Relaxed crystal structures

K2Fe2VO5(PO4) (C2/m), relaxed in r2SCAN+U:
{"group": "C2/m", "cell": {"a": 20.566, "b": 5.968, "c": 7.729, "beta": 112.23}, "sites": [["K", "4i", 0.4035, 0.5, 0.7952], ["K", "4i", 0.4707, 0, 0.2227], ["Fe", "4e", 0.25, 0.25, 0], ["Fe", "4i", 0.3484, 0, 0.4174], ["V", "4i", 0.3985, 0.5, 0.3201], ["P", "4i", 0.3348, 0, 0.785], ["O", "4i", 0.299, 0, 0.1667], ["O", "4i", 0.1871, 0, 0.8425], ["O", "8j", 0.3136, 0.213, 0.8626], ["O", "8j", 0.4088, 0.2563, 0.4532], ["O", "4i", 0.2957, 0, 0.5677], ["O", "4i", 0.4535, 0.5, 0.2105], ["O", "4i", 0.4137, 0, 0.8307]]}

KBaMnFeVO5(PO4) (C2/m), relaxed in r2SCAN+U:
{"group": "C2/m", "cell": {"a": 19.783, "b": 5.933, "c": 8.221, "beta": 114.88}, "sites": [["K", "4i", 0.3919, 0.5, 0.7467], ["Ba", "4i", 0.4594, 0, 0.2211], ["Fe", "4e", 0.25, 0.25, 0], ["Mn", "4i", 0.3317, 0, 0.4148], ["V", "4i", 0.4014, 0.5, 0.3384], ["P", "4i", 0.3371, 0, 0.7967], ["O", "4i", 0.3017, 0, 0.1588], ["O", "4i", 0.1883, 0, 0.8327], ["O", "8j", 0.3239, 0.2141, 0.8859], ["O", "8j", 0.4125, 0.2545, 0.4604], ["O", "4i", 0.2882, 0, 0.5936], ["O", "4i", 0.4593, 0.5, 0.2373], ["O", "4i", 0.4206, 0, 0.8339]]}

KBaMnFeVO5(PO4) (C2/m), relaxed in r2SCAN+U:
{"group": "C2/m", "cell": {"a": 19.167, "b": 5.921, "c": 8.494, "beta": 109.68}, "sites": [["Ba", "4i", 0.3765, 0.5, 0.6785], ["K", "4i", 0.4704, 0, 0.2299], ["Fe", "4e", 0.25, 0.25, 0], ["Mn", "4i", 0.3195, 0, 0.3494], ["V", "4i", 0.4008, 0.5, 0.2914], ["P", "4i", 0.3074, 0, 0.7224], ["O", "4i", 0.3125, 0, 0.11], ["O", "4i", 0.1732, 0, 0.899], ["O", "8j", 0.2822, 0.2186, 0.789], ["O", "8j", 0.3959, 0.2696, 0.4097], ["O", "4i", 0.2707, 0, 0.5303], ["O", "4i", 0.4792, 0.5, 0.2434], ["O", "4i", 0.3918, 0, 0.768]]}

KBaMnFeVO5(PO4) (C2/m), relaxed in r2SCAN+U:
{"group": "C2/m", "cell": {"a": 18.878, "b": 5.928, "c": 8.699, "beta": 108.23}, "sites": [["Ba", "4i", 0.3865, 0.5, 0.6659], ["K", "4i", 0.458, 0, 0.2185], ["Fe", "4e", 0.25, 0.25, 0], ["Mn", "4i", 0.3077, 0, 0.328], ["P", "4i", 0.3926, 0.5, 0.2835], ["V", "4i", 0.3077, 0, 0.7189], ["O", "4i", 0.3116, 0, 0.0923], ["O", "4i", 0.1725, 0, 0.8812], ["O", "8j", 0.2864, 0.2515, 0.7976], ["O", "8j", 0.3852, 0.2886, 0.3825], ["O", "4i", 0.2634, 0, 0.5163], ["O", "4i", 0.4667, 0.5, 0.2468], ["O", "4i", 0.3997, 0, 0.7419]]}

K2Fe2VO5(PO4) (C2/m), relaxed in r2SCAN+U:
{"group": "C2/m", "cell": {"a": 19.217, "b": 5.707, "c": 8.672, "beta": 110.67}, "sites": [["K", "4i", 0.3876, 0.5, 0.6716], ["K", "4i", 0.4639, 0, 0.1936], ["Fe", "4e", 0.25, 0.25, 0], ["Fe", "4i", 0.3142, 0, 0.3255], ["P", "4i", 0.3934, 0.5, 0.2859], ["V", "4i", 0.3111, 0, 0.7329], ["O", "4i", 0.3163, 0, 0.1012], ["O", "4i", 0.1718, 0, 0.8882], ["O", "8j", 0.2739, 0.2548, 0.7864], ["O", "8j", 0.3836, 0.278, 0.3809], ["O", "4i", 0.2922, 0, 0.526], ["O", "4i", 0.4665, 0.5, 0.2588], ["O", "4i", 0.4024, 0, 0.8274]]}

Cs2Fe2VO5(PO4) (C2/m), relaxed in r2SCAN+U:
{"group": "C2/m", "cell": {"a": 20.781, "b": 5.81, "c": 8.681, "beta": 113.17}, "sites": [["Cs", "4i", 0.3965, 0.5, 0.7281], ["Cs", "4i", 0.4737, 0, 0.2365], ["Fe", "4e", 0.25, 0.25, 0], ["Fe", "4i", 0.3116, 0, 0.3307], ["P", "4i", 0.3851, 0.5, 0.2963], ["V", "4i", 0.3062, 0, 0.7377], ["O", "4i", 0.3117, 0, 0.107], ["O", "4i", 0.1768, 0, 0.8836], ["O", "8j", 0.2707, 0.2509, 0.7865], ["O", "8j", 0.3769, 0.2802, 0.3906], ["O", "4i", 0.2925, 0, 0.5311], ["O", "4i", 0.4535, 0.5, 0.2743], ["O", "4i", 0.3919, 0, 0.8465]]}

CsKFe2VO5(PO4) (C2/m), relaxed in r2SCAN+U:
{"group": "C2/m", "cell": {"a": 20.457, "b": 5.759, "c": 8.676, "beta": 114.28}, "sites": [["K", "4i", 0.3752, 0.5, 0.6851], ["Cs", "4i", 0.4786, 0, 0.2441], ["Fe", "4e", 0.25, 0.25, 0], ["Fe", "4i", 0.3117, 0, 0.3342], ["P", "4i", 0.3875, 0.5, 0.3099], ["V", "4i", 0.3074, 0, 0.7388], ["O", "4i", 0.3135, 0, 0.1122], ["O", "4i", 0.1758, 0, 0.8737], ["O", "8j", 0.2739, 0.2549, 0.7911], ["O", "8j", 0.3776, 0.2803, 0.4045], ["O", "4i", 0.2868, 0, 0.5273], ["O", "4i", 0.4576, 0.5, 0.2933], ["O", "4i", 0.3955, 0, 0.8393]]}

CsTlFeCrVO5(PO4) (C2/m), relaxed in r2SCAN+U:
{"group": "C2/m", "cell": {"a": 20.708, "b": 5.754, "c": 8.563, "beta": 114.82}, "sites": [["Tl", "4i", 0.383, 0.5, 0.7057], ["Cs", "4i", 0.4784, 0, 0.2426], ["Cr", "4e", 0.25, 0.25, 0], ["Fe", "4i", 0.31, 0, 0.3333], ["P", "4i", 0.3847, 0.5, 0.3109], ["V", "4i", 0.3063, 0, 0.7423], ["O", "4i", 0.3144, 0, 0.1127], ["O", "4i", 0.1799, 0, 0.8753], ["O", "8j", 0.2734, 0.2561, 0.7961], ["O", "8j", 0.3758, 0.2809, 0.4086], ["O", "4i", 0.2832, 0, 0.5271], ["O", "4i", 0.4529, 0.5, 0.2907], ["O", "4i", 0.3939, 0, 0.8412]]}

RbTlFeCrVO5(PO4) (C2/m), relaxed in r2SCAN+U:
{"group": "C2/m", "cell": {"a": 19.842, "b": 5.727, "c": 8.574, "beta": 114.31}, "sites": [["Tl", "4i", 0.3955, 0.5, 0.6997], ["Rb", "4i", 0.474, 0, 0.2311], ["Cr", "4e", 0.25, 0.25, 0], ["Fe", "4i", 0.3121, 0, 0.3304], ["P", "4i", 0.3912, 0.5, 0.3037], ["V", "4i", 0.3106, 0, 0.7454], ["O", "4i", 0.3173, 0, 0.1098], ["O", "4i", 0.1759, 0, 0.88], ["O", "8j", 0.2726, 0.2542, 0.7936], ["O", "8j", 0.3832, 0.2792, 0.4015], ["O", "4i", 0.2918, 0, 0.5338], ["O", "4i", 0.462, 0.5, 0.2797], ["O", "4i", 0.4013, 0, 0.8532]]}

RbTlFeCrVO5(PO4) (C2/m), relaxed in r2SCAN+U:
{"group": "C2/m", "cell": {"a": 20.089, "b": 5.708, "c": 8.574, "beta": 109.01}, "sites": [["Rb", "4i", 0.4006, 0.5, 0.696], ["Tl", "4i", 0.4524, 0, 0.1615], ["Cr", "4e", 0.25, 0.25, 0], ["Fe", "4i", 0.3109, 0, 0.3203], ["P", "4i", 0.3839, 0.5, 0.2714], ["V", "4i", 0.3069, 0, 0.733], ["O", "4i", 0.3151, 0, 0.094], ["O", "4i", 0.1794, 0, 0.899], ["O", "8j", 0.2711, 0.2566, 0.7882], ["O", "8j", 0.3764, 0.2788, 0.3694], ["O", "4i", 0.2916, 0, 0.5274], ["O", "4i", 0.4518, 0.5, 0.232], ["O", "4i", 0.3932, 0, 0.8265]]}

CsRbTl2Fe2Cr2V2O10(PO4)2 (P21/m), relaxed in r2SCAN+U:
{"group": "P2_1/m", "cell": {"a": 20.137, "b": 5.744, "c": 8.574, "beta": 114.76}, "sites": [["Tl", "2e", 0.1399, 0.75, 0.6919], ["Rb", "2e", 0.2258, 0.25, 0.2423], ["Cr", "2a", 0, 0, 0], ["Fe", "2e", 0.0629, 0.25, 0.3312], ["P", "2e", 0.1405, 0.75, 0.3027], ["V", "2e", 0.0598, 0.25, 0.7491], ["O", "2e", 0.0667, 0.25, 0.1098], ["O", "2e", 0.9269, 0.25, 0.8808], ["O", "4f", 0.021, 0.5045, 0.7917], ["O", "4f", 0.1329, 0.5302, 0.4015], ["O", "2e", 0.0457, 0.25, 0.5389], ["O", "2e", 0.2099, 0.75, 0.2776], ["O", "2e", 0.1485, 0.25, 0.8667], ["Tl", "2e", 0.645, 0.25, 0.7129], ["Cs", "2e", 0.7281, 0.75, 0.237], ["Cr", "2b", 0.5, 0, 0], ["Fe", "2e", 0.5593, 0.75, 0.3325], ["P", "2e", 0.6377, 0.25, 0.3129], ["V", "2e", 0.5585, 0.75, 0.741], ["O", "2e", 0.5657, 0.75, 0.1138], ["O", "2e", 0.4275, 0.75, 0.8743], ["O", "4f", 0.525, 0.0049, 0.798], ["O", "4f", 0.6284, 0.03, 0.4092], ["O", "2e", 0.5326, 0.75, 0.5261], ["O", "2e", 0.7088, 0.25, 0.2954], ["O", "2e", 0.6489, 0.75, 0.8353]]}

RbTlFeCrVO5(PO4) (C2/m), relaxed in r2SCAN:
{"group": "C2/m", "cell": {"a": 19.839, "b": 5.722, "c": 8.538, "beta": 114.45}, "sites": [["Tl", "4i", 0.3947, 0.5, 0.702], ["Rb", "4i", 0.4752, 0, 0.2344], ["Cr", "4e", 0.25, 0.25, 0], ["Fe", "4i", 0.3126, 0, 0.3308], ["P", "4i", 0.3915, 0.5, 0.3044], ["V", "4i", 0.3108, 0, 0.7463], ["O", "4i", 0.3172, 0, 0.1096], ["O", "4i", 0.176, 0, 0.8802], ["O", "8j", 0.2725, 0.2543, 0.7938], ["O", "8j", 0.3836, 0.2789, 0.4024], ["O", "4i", 0.2926, 0, 0.5339], ["O", "4i", 0.4622, 0.5, 0.2798], ["O", "4i", 0.4016, 0, 0.8557]]}

RbTlFeCrVO5(PO4) (C2/m), relaxed in r2SCAN+U:
{"group": "C2/m", "cell": {"a": 19.867, "b": 5.835, "c": 8.229, "beta": 114.05}, "sites": [["Rb", "4i", 0.3875, 0.5, 0.749], ["Tl", "4i", 0.4717, 0, 0.2187], ["Cr", "4e", 0.25, 0.25, 0], ["Fe", "4i", 0.3232, 0, 0.364], ["V", "4i", 0.3969, 0.5, 0.3158], ["P", "4i", 0.3057, 0, 0.74], ["O", "4i", 0.3137, 0, 0.1245], ["O", "4i", 0.176, 0, 0.8995], ["O", "8j", 0.2712, 0.2191, 0.7844], ["O", "8j", 0.3921, 0.2556, 0.4301], ["O", "4i", 0.2822, 0, 0.5373], ["O", "4i", 0.4723, 0.5, 0.2779], ["O", "4i", 0.389, 0, 0.8408]]}

RbTlFeCrVO5(PO4) (Pnma), relaxed in r2SCAN+U:
{"group": "Pnma", "cell": {"a": 8.247, "b": 5.804, "c": 18.44}, "sites": [["Rb", "4c", 0.6146, 0.75, 0.1325], ["Tl", "4c", -0.0449, 0.25, 0.2182], ["Cr", "4a", 0, 0, 0], ["Fe", "4c", 0.2913, 0.25, 0.0731], ["V", "4c", 0.1714, 0.75, 0.1443], ["P", "4c", 0.6833, 0.25, 0.0523], ["O", "4c", 0.0605, 0.25, 0.0636], ["O", "4c", 0.9753, 0.25, 0.9264], ["O", "8d", 0.7628, 0.4693, 0.0183], ["O", "8d", 0.293, 0.5068, 0.141], ["O", "4c", 0.504, 0.25, 0.0302], ["O", "4c", 0.0658, 0.75, 0.2199], ["O", "4c", 0.7024, 0.25, 0.1342]]}
